Relaxed surfaces of TlKGa2S4 (C2/c)

Miller indices refer to the conventional cell with roughly a = 10.4 Å, b = 10.4 Å, c = 15.2 Å, beta = 99.9°. A slab's termination, or an adsorbate's site, needn't be the most stable one. Unless it was free, the lattice is the bulk crystal's, which may come from another functional.

A (001) slab (8 Ga, 4 K, 16 S and 4 Tl atoms), relaxed in r2SCAN:
32
Lattice="7.3656 0 0 0.0026 7.3656 0 0 0 28.2803" pbc="T T F"
S 2.626 1.849 7.811
S 2.731 5.531 7.757
K 6.441 5.53 8.406
Tl 6.767 1.849 8.609
Ga 2.775 3.709 9.111
Ga 2.777 7.354 9.109
S 4.659 0.052 10.414
S 4.661 3.642 10.415
S 0.906 0.046 10.476
S 0.907 3.649 10.477
Ga 4.588 5.53 11.685
Ga 0.918 5.53 11.761
K 2.782 1.848 12.513
Tl 6.439 1.835 12.503
S 2.774 5.53 13.094
S 6.42 5.536 13.077
S 0.949 1.83 15.203
S 4.594 1.836 15.186
Tl 0.929 5.53 15.777
K 4.586 5.518 15.767
Ga 6.45 1.835 16.519
Ga 2.78 1.835 16.595
S 6.462 3.717 17.803
S 6.462 7.32 17.804
S 2.707 3.723 17.865
S 2.709 7.313 17.866
Ga 4.592 0.012 19.172
Ga 4.593 3.656 19.17
Tl 0.601 5.517 19.671
K 0.927 1.835 19.874
S 4.638 1.834 20.523
S 4.742 5.516 20.469
